Relaxed surfaces of SbSeTa8 (P4)

Miller indices refer to the conventional cell with roughly a = 7.6 Å, c = 16.4 Å. A slab's termination, or an adsorbate's site, needn't be the most stable one. Unless it was free, the lattice is the bulk crystal's, which may come from another functional.

A (001) slab (5 Sb, 5 Se and 40 Ta atoms), relaxed in r2SCAN with the first 20 atoms held:
50
Lattice="7.575 0 0 0 7.575 0 0 0 29.4322" pbc="T T F"
Ta 3.022 1.467 12.149
Ta 6.108 3.022 12.149
Ta 1.467 4.553 12.149
Ta 4.553 6.108 12.149
Ta 0 0 12.151
Ta 5.309 0.754 13.785
Ta 0.754 2.266 13.785
Sb 3.787 3.787 13.785
Ta 6.821 5.309 13.785
Ta 2.266 6.821 13.785
Ta 0 0 15.38
Ta 3.021 1.452 15.406
Ta 6.123 3.021 15.406
Ta 1.452 4.554 15.406
Ta 4.554 6.123 15.406
Ta 5.321 0.772 17.009
Ta 0.772 2.254 17.009
Ta 3.787 3.787 16.991
Ta 6.803 5.321 17.009
Ta 2.254 6.803 17.009
Sb 5.291 0.742 7.448
Sb 0.742 2.284 7.448
Sb 6.833 5.291 7.448
Sb 2.284 6.833 7.448
Se 3.787 3.787 7.864
Ta 0 0 9.008
Ta 3.035 1.54 9.019
Ta 6.035 3.035 9.019
Ta 1.54 4.54 9.019
Ta 4.54 6.035 9.019
Ta 5.308 0.776 10.547
Ta 0.776 2.267 10.547
Ta 6.799 5.308 10.547
Ta 2.267 6.799 10.547
Ta 3.787 3.787 10.641
Ta 0 0 18.552
Ta 3.049 1.531 18.578
Ta 6.044 3.049 18.578
Ta 1.531 4.526 18.578
Ta 4.526 6.044 18.578
Ta 5.295 0.751 20.18
Ta 0.751 2.28 20.18
Ta 3.787 3.787 20.236
Ta 6.824 5.295 20.18
Ta 2.28 6.824 20.18
Ta 0 0 21.54
Se 2.93 1.492 21.455
Se 6.083 2.93 21.455
Se 1.492 4.645 21.455
Se 4.645 6.083 21.455

A (100) slab (10 Sb, 10 Se and 80 Ta atoms), relaxed in r2SCAN with the first 40 atoms held:
100
Lattice="7.575 0 0 0 16.3475 0 0 0 29.3415" pbc="T T F"
Ta 2.268 3.101 12.01
Ta 2.266 6.33 11.992
Ta 2.254 9.555 12.01
Ta 2.207 12.845 11.97
Sb 2.247 16.343 11.991
Ta 4.553 4.694 12.704
Ta 4.554 7.952 12.689
Ta 4.539 11.111 12.742
Ta 4.524 1.546 12.768
Se 4.496 13.881 12.787
Ta 6.842 12.845 13.445
Ta 6.802 3.101 13.505
Ta 6.821 6.33 13.503
Ta 6.803 9.555 13.492
Sb 6.822 16.343 13.484
Ta 1.531 1.546 14.289
Ta 1.467 4.694 14.26
Ta 1.452 7.952 14.258
Ta 1.504 11.111 14.273
Se 1.55 13.881 14.317
Se 3.787 0.384 15.025
Ta 3.787 3.182 15.025
Sb 3.787 6.331 15.025
Ta 3.787 9.537 15.025
Ta 3.787 12.707 15.025
Se 6.025 13.881 15.733
Ta 6.044 1.546 15.761
Ta 6.108 4.694 15.79
Ta 6.123 7.952 15.792
Ta 6.071 11.111 15.777
Ta 0.773 3.101 16.545
Ta 0.754 6.33 16.547
Ta 0.772 9.555 16.558
Ta 0.733 12.845 16.605
Sb 0.753 16.343 16.566
Ta 3.051 1.546 17.282
Ta 3.022 4.694 17.346
Ta 3.035 11.111 17.308
Se 3.079 13.881 17.263
Ta 3.021 7.952 17.36
Se 3.906 1.08 6.9
Sb 3.779 6.351 7.419
Se 5.992 13.417 7.629
Ta 3.527 3.448 7.677
Ta 3.645 12.182 7.665
Ta 3.675 9.378 7.773
Ta 5.94 1.808 8.25
Ta 5.914 10.87 8.295
Ta 6.052 4.715 8.398
Ta 6.135 7.863 8.446
Sb 0.694 0.248 8.522
Ta 0.558 12.62 8.9
Ta 0.808 3.167 9.045
Ta 0.83 6.326 8.951
Ta 0.772 9.557 9.059
Ta 3.029 1.529 9.572
Se 2.819 13.83 9.567
Ta 2.995 4.792 9.898
Ta 3.005 7.907 9.864
Ta 3.018 11.068 9.873
Ta 5.335 12.951 10.4
Sb 5.343 16.274 10.359
Ta 5.281 3.11 10.495
Ta 5.355 6.314 10.558
Ta 5.319 9.509 10.554
Ta 0.206 14.532 10.782
Ta 0.004 1.519 11.172
Ta 7.535 11.237 11.236
Ta 0.019 4.697 11.269
Ta 0.023 7.93 11.255
Ta 5.309 9.549 18.023
Ta 5.309 3.1 18.084
Ta 5.297 6.328 18.052
Ta 5.37 12.923 18.146
Sb 5.319 16.338 18.237
Ta 7.54 7.942 18.75
Ta 7.556 4.727 18.757
Ta 7.567 11.224 18.777
Ta 0.038 14.494 18.843
Ta 7.572 1.545 18.904
Ta 2.261 6.35 19.448
Ta 2.286 9.525 19.434
Ta 2.264 3.177 19.483
Ta 2.144 12.917 19.679
Sb 2.224 0.01 19.839
Ta 4.566 4.725 20.313
Ta 4.627 7.931 20.259
Ta 4.56 11.019 20.274
Ta 4.522 1.727 20.403
Se 4.483 13.594 20.701
Ta 6.879 9.559 20.939
Ta 6.91 12.909 20.871
Ta 6.905 3.26 21.034
Ta 6.864 6.356 20.975
Ta 1.579 4.859 21.542
Ta 1.49 7.939 21.47
Ta 1.579 10.957 21.529
Sb 6.744 0.453 21.696
Ta 1.638 2.021 21.714
Se 1.39 13.309 22.364

A (100) slab (15 Sb, 15 Se and 120 Ta atoms), relaxed in r2SCAN with the first 39 atoms held:
150
Lattice="7.575 0 0 0 16.3475 0 0 0 36.9165" pbc="T T F"
Ta 6.044 1.546 15.761
Ta 6.108 4.694 15.79
Ta 6.123 7.952 15.792
Ta 6.071 11.111 15.777
Ta 0.773 3.101 16.545
Ta 0.754 6.33 16.547
Ta 0.772 9.555 16.558
Ta 0.733 12.845 16.605
Sb 0.753 16.343 16.566
Ta 3.051 1.546 17.282
Ta 3.022 4.694 17.346
Ta 3.035 11.111 17.308
Se 3.079 13.881 17.263
Ta 3.021 7.952 17.36
Ta 5.307 3.101 18.04
Ta 5.321 9.555 18.04
Ta 5.309 6.33 18.058
Ta 5.368 12.845 18.08
Sb 5.328 16.343 18.059
Ta 0 1.575 18.812
Ta 0 4.697 18.812
Ta 0 7.925 18.812
Ta 0 11.211 18.812
Ta 0 14.528 18.812
Ta 2.207 12.845 19.545
Ta 2.268 3.101 19.585
Ta 2.266 6.33 19.567
Ta 2.254 9.555 19.584
Sb 2.247 16.343 19.566
Ta 4.524 1.546 20.343
Ta 4.553 4.694 20.279
Ta 4.554 7.952 20.264
Ta 4.539 11.111 20.317
Se 4.496 13.881 20.362
Ta 6.842 12.845 21.02
Ta 6.802 3.101 21.08
Ta 6.821 6.33 21.078
Ta 6.803 9.555 21.067
Sb 6.822 16.343 21.059
Se 3.912 1.215 6.836
Sb 3.721 6.409 7.484
Se 6.002 13.341 7.574
Ta 3.503 3.551 7.696
Ta 3.638 12.131 7.676
Ta 3.617 9.341 7.873
Ta 5.941 1.902 8.213
Ta 5.902 10.826 8.332
Sb 0.697 0.34 8.427
Ta 6.027 4.796 8.471
Ta 6.108 7.861 8.555
Ta 0.568 12.569 8.875
Ta 0.839 6.371 9.037
Ta 0.808 3.235 9.051
Ta 0.775 9.55 9.132
Ta 3.039 1.572 9.514
Se 2.806 13.833 9.51
Ta 3.024 11.082 9.938
Ta 3.003 4.831 9.989
Ta 3.006 7.914 10.029
Sb 5.352 16.284 10.249
Ta 5.353 12.979 10.347
Ta 5.283 3.121 10.509
Ta 5.323 9.539 10.644
Ta 5.361 6.333 10.69
Ta 0.202 14.554 10.705
Ta 0.005 1.524 11.114
Ta 0.036 4.697 11.329
Ta 7.556 11.274 11.26
Ta 0.037 7.956 11.356
Sb 2.25 0.004 11.851
Ta 2.273 3.044 12.023
Ta 2.216 12.932 11.957
Ta 2.263 6.335 12.156
Ta 2.26 9.618 12.158
Ta 4.545 1.442 12.7
Se 4.515 13.953 12.673
Ta 4.565 4.63 12.771
Ta 4.579 8.015 12.81
Ta 4.569 11.205 12.785
Ta 6.885 13.049 13.287
Sb 6.856 16.261 13.359
Ta 6.814 3.031 13.502
Ta 6.826 6.31 13.559
Ta 6.826 9.624 13.551
Ta 1.532 1.482 14.255
Ta 1.457 4.633 14.292
Ta 1.441 7.993 14.318
Ta 1.497 11.19 14.306
Se 1.56 13.945 14.307
Se 3.808 0.342 14.993
Ta 3.785 3.129 15.027
Sb 3.763 6.319 15.037
Ta 3.813 12.775 14.983
Ta 3.789 9.58 15.066
Se 6.049 13.877 15.705
Ta 1.465 4.656 21.813
Ta 1.461 7.969 21.793
Ta 1.509 11.154 21.832
Ta 1.526 1.495 21.908
Se 1.533 13.905 21.918
Ta 3.782 9.588 22.539
Ta 3.79 3.114 22.597
Sb 3.802 6.31 22.558
Ta 3.772 12.788 22.643
Se 3.787 0.326 22.655
Ta 6.102 4.636 23.339
Ta 6.114 7.999 23.321
Ta 6.073 11.184 23.325
Se 6.015 13.925 23.336
Ta 6.03 1.466 23.413
Ta 0.753 6.322 24.019
Ta 0.76 9.631 24.03
Ta 0.749 3.033 24.121
Ta 0.715 13.01 24.308
Sb 0.722 16.313 24.287
Ta 3.024 4.631 24.81
Ta 3.029 8.011 24.75
Ta 3.068 11.203 24.835
Ta 3.049 1.444 24.937
Se 3.105 13.932 24.955
Ta 5.283 6.341 25.527
Ta 5.309 9.585 25.536
Ta 5.297 3.085 25.661
Ta 5.417 12.969 25.759
Sb 5.331 16.319 25.926
Ta 7.54 7.972 26.206
Ta 7.55 4.749 26.257
Ta 0.004 11.23 26.321
Ta 7.553 1.566 26.573
Ta 0.017 14.466 26.613
Ta 2.276 6.372 26.847
Ta 2.285 9.529 26.882
Ta 2.261 3.197 27.023
Ta 2.157 12.9 27.28
Sb 2.213 0.041 27.528
Ta 4.613 7.932 27.75
Ta 4.565 4.798 27.818
Ta 4.502 10.969 27.845
Ta 4.509 1.796 28.034
Se 4.504 13.534 28.347
Ta 6.887 6.433 28.464
Ta 6.916 9.542 28.462
Ta 6.895 12.713 28.504
Ta 6.9 3.392 28.6
Ta 1.585 7.924 28.937
Ta 1.645 4.95 29.026
Ta 1.732 10.839 29.105
Ta 1.607 2.144 29.314
Sb 6.674 0.709 29.504
Se 1.36 13.157 29.981

A (120) slab (20 Sb, 20 Se and 160 Ta atoms), relaxed in r2SCAN with the first 75 atoms held:
200
Lattice="16.3475 0 0 0 16.9382 0 0 0 28.4646" pbc="T T F"
Ta 1.546 11.506 11.823
Se 13.881 11.49 11.794
Ta 4.694 11.503 11.893
Ta 7.952 11.498 11.907
Ta 11.111 11.508 11.854
Ta 3.101 13.873 12.183
Ta 6.33 13.889 12.193
Ta 9.555 13.868 12.196
Sb 16.343 13.882 12.211
Ta 12.845 13.882 12.255
Ta 4.694 16.214 12.51
Ta 7.952 16.2 12.504
Ta 1.546 16.284 12.512
Ta 11.111 16.254 12.515
Se 13.881 16.314 12.496
Se 0.384 1.694 12.863
Ta 3.182 1.694 12.863
Sb 6.331 1.694 12.863
Ta 9.537 1.694 12.863
Ta 12.707 1.694 12.863
Ta 1.546 4.042 13.214
Se 13.881 4.012 13.23
Ta 4.694 4.112 13.216
Ta 7.952 4.126 13.222
Ta 11.111 4.072 13.212
Ta 6.33 6.437 13.533
Ta 12.845 6.444 13.471
Sb 16.343 6.444 13.516
Ta 3.101 6.452 13.543
Ta 9.555 6.458 13.531
Ta 4.694 8.822 13.833
Ta 7.952 8.828 13.819
Ta 1.546 8.82 13.903
Ta 11.111 8.818 13.872
Se 13.881 8.836 13.933
Ta 3.101 11.177 14.234
Ta 6.33 11.187 14.218
Ta 9.555 11.189 14.239
Ta 12.845 11.248 14.225
Sb 16.343 11.204 14.226
Ta 1.575 13.551 14.557
Ta 4.697 13.551 14.557
Ta 7.925 13.551 14.557
Ta 11.211 13.551 14.557
Ta 14.528 13.551 14.557
Ta 3.101 15.924 14.88
Ta 6.33 15.914 14.895
Ta 9.555 15.912 14.875
Ta 12.845 15.853 14.889
Sb 16.343 15.897 14.888
Ta 1.546 1.343 15.211
Ta 11.111 1.345 15.241
Se 13.881 1.327 15.181
Ta 4.694 1.34 15.281
Ta 7.952 1.335 15.295
Ta 3.101 3.71 15.571
Ta 6.33 3.726 15.581
Ta 9.555 3.705 15.583
Ta 12.845 3.719 15.642
Sb 16.343 3.719 15.598
Ta 7.952 6.037 15.892
Ta 1.546 6.121 15.9
Ta 4.694 6.051 15.897
Ta 11.111 6.091 15.902
Se 13.881 6.151 15.884
Se 0.384 8.469 16.251
Ta 3.182 8.469 16.251
Sb 6.331 8.469 16.251
Ta 9.537 8.469 16.251
Ta 12.707 8.469 16.251
Ta 1.546 10.817 16.602
Ta 11.111 10.847 16.599
Se 13.881 10.787 16.618
Ta 4.694 10.887 16.604
Ta 7.952 10.901 16.61
Sb 15.827 15.646 6.64
Sb 0.549 2.656 7.358
Ta 13.232 16.095 7.55
Ta 1.661 0.037 7.874
Se 13.401 4.653 7.898
Ta 10.767 16.862 7.996
Ta 4.7 0.035 8.09
Ta 12.506 2.082 8.101
Ta 7.837 0.136 8.159
Ta 3.237 2.351 8.192
Sb 0.394 7.262 8.183
Ta 15.084 0.853 8.326
Ta 6.295 2.379 8.29
Ta 9.52 2.391 8.271
Ta 1.792 4.839 8.536
Ta 10.941 4.729 8.598
Se 13.46 9.56 8.592
Ta 7.905 4.744 8.663
Ta 4.778 4.771 8.654
Ta 12.842 7.04 8.946
Ta 3.247 7.133 8.877
Se 0.847 11.911 8.896
Ta 9.552 7.05 8.992
Ta 6.413 7.082 8.979
Ta 10.946 9.381 9.247
Ta 1.776 9.505 9.199
Ta 4.789 9.378 9.319
Ta 7.882 9.369 9.346
Sb 6.344 11.917 9.269
Se 13.6 14.12 9.415
Ta 3.376 11.839 9.526
Ta 12.461 11.743 9.584
Ta 9.473 11.794 9.594
Ta 1.736 14.162 9.782
Ta 10.91 14.256 9.786
Ta 4.716 14.29 9.867
Ta 7.908 14.313 9.881
Sb 0.122 16.443 10.177
Ta 12.687 16.541 10.157
Ta 3.122 16.642 10.209
Ta 6.297 16.642 10.258
Ta 9.49 16.634 10.296
Se 13.881 2.028 10.383
Ta 1.486 2.058 10.37
Ta 4.694 2.038 10.514
Ta 7.931 2.05 10.507
Ta 11.106 2.06 10.514
Ta 12.903 4.494 10.744
Sb 16.314 4.462 10.674
Ta 3.123 4.411 10.882
Ta 6.324 4.411 10.922
Ta 9.52 4.413 10.936
Ta 14.479 6.771 11.033
Ta 1.538 6.794 11.079
Ta 4.72 6.763 11.245
Ta 11.223 6.76 11.209
Ta 7.956 6.765 11.27
Sb 16.312 9.13 11.342
Ta 12.894 9.056 11.416
Ta 3.118 9.141 11.534
Ta 6.329 9.103 11.609
Ta 9.531 9.12 11.582
Ta 6.316 13.186 16.846
Ta 9.505 13.252 16.835
Ta 3.115 13.237 16.915
Ta 12.842 13.205 16.931
Sb 16.325 13.186 17.059
Ta 4.773 15.608 17.181
Ta 7.876 15.613 17.179
Ta 11.091 15.606 17.222
Ta 1.544 15.581 17.411
Se 13.873 15.589 17.388
Ta 6.323 1.083 17.527
Ta 9.531 1.054 17.528
Ta 3.116 1.029 17.585
Ta 12.918 1.111 17.69
Sb 16.314 1.033 17.764
Ta 4.704 3.406 17.872
Ta 7.954 3.403 17.858
Ta 11.237 3.398 17.901
Ta 1.508 3.403 18.024
Ta 14.511 3.405 18.026
Ta 9.523 5.736 18.173
Ta 3.124 5.763 18.223
Ta 6.334 5.769 18.221
Ta 12.91 5.68 18.377
Sb 16.277 5.75 18.513
Ta 11.028 8.022 18.613
Ta 4.711 8.121 18.579
Ta 7.981 8.119 18.559
Ta 1.573 8.086 18.654
Se 13.671 8.228 18.776
Ta 12.496 10.577 18.844
Ta 3.232 10.518 18.876
Ta 9.518 10.487 18.888
Ta 6.367 10.578 18.94
Ta 4.781 12.876 19.127
Ta 7.877 12.897 19.085
Ta 10.848 12.92 19.189
Ta 1.784 12.894 19.251
Ta 9.452 15.327 19.478
Ta 12.454 15.271 19.512
Ta 3.406 15.277 19.559
Ta 4.75 0.808 19.82
Ta 7.89 0.849 19.787
Sb 0.574 10.409 19.839
Se 13.426 12.853 19.761
Ta 1.763 0.672 19.922
Ta 10.942 0.745 19.856
Sb 6.35 15.274 19.945
Ta 12.929 3.012 20.111
Ta 6.346 3.113 20.137
Ta 9.574 3.096 20.114
Ta 3.183 3.114 20.203
Se 0.911 15.168 20.246
Se 13.459 0.493 20.514
Ta 7.947 5.401 20.474
Ta 10.981 5.419 20.468
Ta 4.745 5.457 20.508
Ta 1.837 5.459 20.597
Ta 6.359 7.734 20.626
Ta 9.41 7.663 20.73
Ta 3.235 7.803 20.719
Sb 0.351 2.979 20.888
Se 13.394 5.336 21.127

A (120) slab (20 Sb, 20 Se and 160 Ta atoms), relaxed in r2SCAN with the first 70 atoms held:
200
Lattice="16.3475 0 0 0 16.9382 0 0 0 28.1647" pbc="T T F"
Ta 1.546 11.506 11.83
Se 13.881 11.49 11.801
Ta 4.694 11.503 11.9
Ta 7.952 11.498 11.914
Ta 11.111 11.508 11.861
Ta 3.101 13.873 12.19
Ta 6.33 13.889 12.2
Ta 9.555 13.868 12.202
Sb 16.343 13.882 12.218
Ta 12.845 13.882 12.262
Ta 4.694 16.214 12.517
Ta 7.952 16.2 12.511
Ta 1.546 16.284 12.519
Ta 11.111 16.254 12.522
Se 13.881 16.314 12.503
Se 0.384 1.694 12.87
Ta 3.182 1.694 12.87
Sb 6.331 1.694 12.87
Ta 9.537 1.694 12.87
Ta 12.707 1.694 12.87
Ta 1.546 4.042 13.221
Se 13.881 4.012 13.237
Ta 4.694 4.112 13.223
Ta 7.952 4.126 13.229
Ta 11.111 4.072 13.218
Ta 6.33 6.437 13.54
Ta 12.845 6.444 13.478
Sb 16.343 6.444 13.522
Ta 9.555 6.458 13.538
Ta 3.101 6.452 13.55
Ta 4.694 8.822 13.84
Ta 7.952 8.828 13.826
Ta 1.546 8.82 13.91
Ta 11.111 8.818 13.879
Se 13.881 8.836 13.939
Ta 3.101 11.177 14.241
Ta 6.33 11.187 14.225
Ta 9.555 11.189 14.246
Ta 12.845 11.248 14.232
Sb 16.343 11.204 14.233
Ta 1.575 13.551 14.564
Ta 4.697 13.551 14.564
Ta 7.925 13.551 14.564
Ta 11.211 13.551 14.564
Ta 14.528 13.551 14.564
Ta 3.101 15.924 14.887
Ta 6.33 15.914 14.902
Ta 9.555 15.912 14.881
Ta 12.845 15.853 14.895
Sb 16.343 15.897 14.895
Ta 1.546 1.343 15.218
Ta 11.111 1.345 15.248
Se 13.881 1.327 15.188
Ta 4.694 1.34 15.288
Ta 7.952 1.335 15.302
Ta 3.101 3.71 15.578
Ta 6.33 3.726 15.588
Ta 9.555 3.705 15.59
Ta 12.845 3.719 15.649
Sb 16.343 3.719 15.605
Ta 7.952 6.037 15.899
Ta 1.546 6.121 15.907
Ta 4.694 6.051 15.904
Ta 11.111 6.091 15.909
Se 13.881 6.151 15.891
Se 0.384 8.469 16.258
Ta 3.182 8.469 16.258
Sb 6.331 8.469 16.258
Ta 9.537 8.469 16.258
Ta 12.707 8.469 16.258
Sb 15.708 15.385 6.647
Sb 0.359 2.457 7.483
Ta 13.056 15.226 7.561
Ta 3.233 14.722 7.712
Ta 6.379 14.836 7.681
Ta 9.55 14.823 7.737
Ta 1.557 16.816 7.801
Ta 11.162 0.088 7.948
Se 13.458 4.893 7.851
Ta 4.694 0.012 7.968
Ta 7.95 0.066 7.995
Ta 14.512 0.53 8.118
Ta 3.146 2.33 8.211
Ta 12.514 2.512 8.218
Sb 0.335 7.213 8.244
Ta 6.347 2.401 8.347
Ta 9.564 2.448 8.3
Ta 1.671 4.735 8.536
Se 13.437 9.629 8.548
Ta 4.699 4.71 8.63
Ta 10.981 4.852 8.64
Ta 7.877 4.745 8.673
Ta 3.2 7.068 8.886
Ta 6.352 7.033 8.975
Ta 9.508 7.075 9.008
Ta 12.826 7.144 8.96
Se 0.738 11.834 9.023
Ta 10.924 9.421 9.248
Ta 1.774 9.468 9.217
Ta 7.889 9.344 9.328
Ta 4.755 9.357 9.305
Sb 6.339 11.872 9.384
Ta 3.324 11.874 9.546
Ta 12.487 11.778 9.581
Ta 9.517 11.86 9.58
Se 13.821 14.023 9.684
Ta 1.589 14.175 9.751
Ta 11.095 14.3 9.82
Ta 4.739 14.304 9.862
Ta 7.956 14.312 9.856
Sb 0.006 16.525 10.106
Ta 3.09 16.624 10.205
Ta 6.328 16.634 10.224
Ta 9.565 16.637 10.241
Ta 12.84 16.611 10.165
Ta 1.483 2.043 10.406
Se 13.918 2.097 10.371
Ta 4.691 2.046 10.513
Ta 7.968 2.068 10.523
Ta 11.121 2.111 10.564
Sb 16.285 4.455 10.735
Ta 12.913 4.548 10.782
Ta 3.095 4.388 10.876
Ta 6.303 4.413 10.908
Ta 9.512 4.437 10.944
Ta 14.505 6.823 11.015
Ta 1.53 6.784 11.089
Ta 4.699 6.759 11.246
Ta 11.215 6.793 11.224
Ta 7.926 6.768 11.272
Ta 12.892 9.082 11.427
Sb 16.319 9.131 11.382
Ta 3.12 9.137 11.537
Ta 6.319 9.11 11.585
Ta 9.525 9.133 11.582
Ta 4.725 10.872 16.574
Ta 7.929 10.871 16.587
Ta 11.08 10.86 16.564
Ta 1.56 10.812 16.697
Se 13.877 10.819 16.687
Ta 6.31 13.189 16.828
Ta 9.49 13.253 16.823
Ta 3.124 13.24 16.91
Ta 12.836 13.217 16.939
Sb 16.338 13.197 17.061
Ta 4.769 15.618 17.193
Ta 7.885 15.613 17.183
Ta 11.092 15.61 17.226
Ta 1.547 15.597 17.42
Se 13.873 15.596 17.404
Ta 9.536 1.047 17.532
Ta 6.327 1.068 17.535
Ta 3.112 1.034 17.602
Ta 12.921 1.122 17.705
Sb 16.319 1.049 17.8
Ta 4.722 3.386 17.879
Ta 7.952 3.379 17.87
Ta 11.239 3.402 17.91
Ta 1.518 3.408 18.039
Ta 14.503 3.426 18.018
Ta 9.508 5.726 18.122
Ta 3.174 5.74 18.181
Ta 6.343 5.759 18.166
Ta 12.899 5.698 18.412
Sb 16.336 5.778 18.529
Ta 10.939 8.022 18.641
Ta 1.697 8.114 18.61
Ta 4.663 8.116 18.665
Ta 7.999 8.105 18.679
Se 13.593 8.244 18.821
Ta 12.438 10.586 18.846
Ta 3.265 10.506 18.884
Ta 9.482 10.506 18.855
Ta 6.381 10.578 18.907
Ta 4.786 12.867 19.114
Ta 7.86 12.89 19.061
Ta 10.839 12.938 19.169
Ta 1.799 12.895 19.254
Ta 9.45 15.323 19.478
Ta 12.454 15.267 19.527
Ta 3.417 15.284 19.563
Ta 4.757 0.804 19.835
Ta 7.908 0.829 19.792
Sb 0.599 10.401 19.8
Se 13.406 12.847 19.784
Ta 10.939 0.763 19.86
Ta 1.785 0.722 19.96
Sb 6.354 15.271 19.951
Ta 12.901 3.009 20.114
Ta 9.579 3.159 20.124
Ta 6.388 3.119 20.168
Ta 3.248 3.158 20.227
Se 0.921 15.189 20.233
Ta 4.853 5.44 20.332
Ta 7.942 5.396 20.299
Ta 10.96 5.518 20.341
Se 13.459 0.499 20.523
Ta 1.994 5.522 20.49
Sb 0.443 3.079 20.919
Se 13.324 5.339 21.128
